Relaxed point defects in YLa3Te6 (R3)

Each is one defect in a periodic cell, named by the atoms that it adds and removes. Nearby atoms may have rearranged, and its site needn't be the most stable one. Unless it was free, the lattice is the bulk crystal's, which may come from another functional.

Br in place of one Te atom (BrLa30Te59Y10, charge +1), relaxed in r2SCAN+rVV10:
100
Lattice="-4.0018 -2.3104 14.25 16.0072 0 0 -4.0018 16.1731 7.125" pbc="T T T"
Te 13.095 0.071 1.811
Te 1.516 2.429 1.832
Te 9.545 2.46 1.825
Te 5.065 0.061 1.869
La -0.061 -0.037 3.107
La 8 0.002 3.174
La 4.011 6.934 3.176
La 12.015 6.931 3.172
La 3.999 2.319 3.905
La 12.023 2.319 3.925
Te -1.112 2.042 5.341
Br 2.37 0.029 5.399
Te 10.385 0.034 5.394
Te 6.755 2.04 5.404
Te 2.849 4.834 5.402
Te 10.853 4.847 5.398
Te -1.613 6.975 5.396
Te 6.395 6.961 5.393
Te 2.782 8.965 5.398
Te 10.796 8.977 5.397
Te -1.167 11.791 5.382
Te 6.823 11.781 5.373
La 0.005 4.649 6.812
La 8.012 4.62 6.811
La 3.996 11.55 6.804
La 12.009 11.55 6.808
Y -0.062 0.029 7.424
Y 8.006 -0.003 7.385
Y 4.021 6.938 7.386
Y 12.013 6.931 7.386
Y 7.992 13.84 7.364
Y 0.012 13.852 7.37
Te -2.637 -0.224 8.924
Te 5.327 -0.215 8.87
Te 1.155 2.39 8.89
Te 9.11 2.392 8.937
Te -2.471 4.755 8.924
Te 5.534 4.775 8.93
Te 1.393 6.68 8.937
Te 9.385 6.685 8.932
Te -2.878 9.333 8.926
Te 5.12 9.34 8.927
Te 1.524 11.702 8.928
Te 9.532 11.709 8.933
Te 5.371 13.629 8.926
Te -2.598 13.62 8.959
La 4.024 2.325 10.325
La 11.995 2.324 10.327
La 0.018 9.229 10.296
La 8.009 9.235 10.299
La 0.007 4.611 11.023
La 8.008 4.628 11.032
La -4.002 11.525 11.023
La 4.008 11.551 11.023
Te 2.836 0.229 12.534
Te 10.851 0.219 12.534
Te -1.607 2.336 12.537
Te 6.39 2.35 12.538
Te 2.772 4.344 12.541
Te 10.777 4.349 12.542
Te -1.152 7.154 12.516
Te 6.846 7.164 12.521
Te 2.392 9.281 12.525
Te 10.393 9.271 12.526
Te -1.219 11.289 12.513
Te 6.791 11.292 12.515
Te -5.076 14.105 12.542
Te 2.821 14.094 12.514
La 0.001 -0.02 13.946
La 8.003 0.006 13.931
La -3.992 6.926 13.938
La 4.01 6.928 13.934
La 0.003 13.839 13.924
La 8.021 13.856 13.912
Y -3.996 2.308 14.52
Y 4.007 2.306 14.527
Y 0.009 9.232 14.506
Y 8.01 9.242 14.51
Te 1.107 11.674 16.02
Te 9.123 11.655 16.045
Te -2.478 14.042 16.006
Te 5.541 14.005 16.033
Te 1.372 2.03 16.096
Te 9.385 2.057 16.067
Te -2.885 4.703 16.062
Te 5.115 4.705 16.059
Te 1.532 7.081 16.056
Te 9.534 7.082 16.054
Te -2.62 9.007 16.054
Te 5.382 9.002 16.056
La 4.004 11.548 17.415
La -3.994 11.557 17.417
La -3.995 6.938 18.149
La 0.006 13.884 18.143
La 4.015 6.931 18.154
La 7.998 13.855 18.156
Te -1.61 11.61 19.642
Te 6.383 11.583 19.642
Te -5.225 13.596 19.644
Te 2.783 13.605 19.634

Br in place of one Te atom (BrLa15Te29Y5, charge +1), relaxed in HSE06:
50
Lattice="0 -9.2418 -7.125 12.0054 -6.9313 0 -4.0018 -11.5522 7.125" pbc="T T T"
Y 4.026 -11.572 -6.873
Te 9.09 -16.085 -5.329
Te 5.566 -13.706 -5.302
Te 1.413 -11.821 -5.272
La -0.064 -9.27 -4.033
La 4.029 -16.153 -3.936
La -0.007 -13.9 -3.22
La 8.026 -13.854 -3.194
La 4.009 -6.914 -3.221
Te 10.902 -14.137 -1.776
Te 6.804 -11.297 -1.761
Te 6.78 -21.064 -1.72
Te 2.821 -18.218 -1.743
Te -1.626 -16.157 -1.722
Te 6.396 -16.137 -1.719
Te 2.773 -14.126 -1.714
Te -1.077 -11.29 -1.73
Br 2.362 -9.217 -1.733
Te 10.359 -9.215 -1.743
Te 6.767 -7.208 -1.721
Te 2.842 -4.386 -1.744
La -0.005 -18.501 -0.312
La 8.027 -18.489 -0.33
La 4.005 -11.576 -0.308
La 0.004 -4.584 -0.313
Y 7.993 -9.262 0.243
Y 8.004 -23.111 0.266
Y 4.009 -16.183 0.259
Y -0.064 -9.221 0.301
Te 5.381 -23.368 1.826
Te -2.467 -18.355 1.834
Te 5.566 -18.32 1.796
Te 9.38 -16.424 1.82
Te -2.89 -13.761 1.797
Te 5.103 -13.733 1.771
Te 1.539 -11.366 1.772
Te 9.542 -11.399 1.805
Te 5.335 -9.478 1.763
Te 1.15 -6.832 1.753
Te 1.051 -20.718 1.853
Te 1.381 -16.465 1.851
La 3.999 -20.776 3.148
La 0.008 -13.853 3.158
La 7.997 -13.849 3.186
La 8.004 -18.495 3.921
La 4.001 -11.527 3.912
Te 6.839 -15.925 5.383
Te 2.381 -13.816 5.377
Te -1.212 -11.845 5.404
La 4 -16.154 6.8

Br in place of one Te atom (BrLa15Te29Y5, atomic moments summing to 0.4 μB), relaxed in HSE06:
50
Lattice="0 -9.2418 -7.125 12.0054 -6.9313 0 -4.0018 -11.5522 7.125" pbc="T T T"
Y 4.017 -11.565 -6.899
Te 9.12 -16.092 -5.326
Te 5.571 -13.715 -5.317
Te 1.423 -11.831 -5.245
La -0.025 -9.257 -4.008
La 4.042 -16.152 -3.924
La 3.963 -6.922 -3.352
La -0.028 -13.92 -3.198
La 8.044 -13.846 -3.222
Te 2.796 -18.203 -1.766
Te -1.626 -16.208 -1.764
Te 10.904 -14.124 -1.763
Te 6.817 -11.31 -1.752
Te 10.372 -9.225 -1.753
Te 6.768 -21.062 -1.739
Te 6.415 -16.105 -1.713
Te 2.775 -14.11 -1.724
Te -1.096 -11.294 -1.727
Br 2.349 -9.228 -1.702
Te 6.736 -7.219 -1.714
Te 2.834 -4.388 -1.747
La 8.01 -18.487 -0.342
La 4.002 -11.56 -0.315
La 0.026 -4.57 -0.294
La 0.008 -18.474 -0.118
Y 8.009 -23.133 0.231
Y 3.998 -16.187 0.243
Y 7.999 -9.246 0.23
Y -0.061 -9.223 0.298
Te 5.363 -23.346 1.792
Te -2.571 -18.359 1.812
Te 5.574 -18.319 1.791
Te 9.371 -16.421 1.798
Te -2.878 -13.766 1.761
Te 5.112 -13.715 1.751
Te 1.531 -11.38 1.761
Te 9.545 -11.389 1.807
Te 5.344 -9.474 1.764
Te 1.148 -6.835 1.763
Te 1.082 -20.802 1.872
Te 1.467 -16.406 1.894
La 3.982 -20.758 3.158
La 0.01 -13.867 3.179
La 7.992 -13.847 3.178
La 8.038 -18.514 3.91
La 3.982 -11.51 3.903
Te 6.825 -15.942 5.349
Te 2.4 -13.81 5.38
Te -1.183 -11.803 5.392
La 3.992 -16.175 6.784
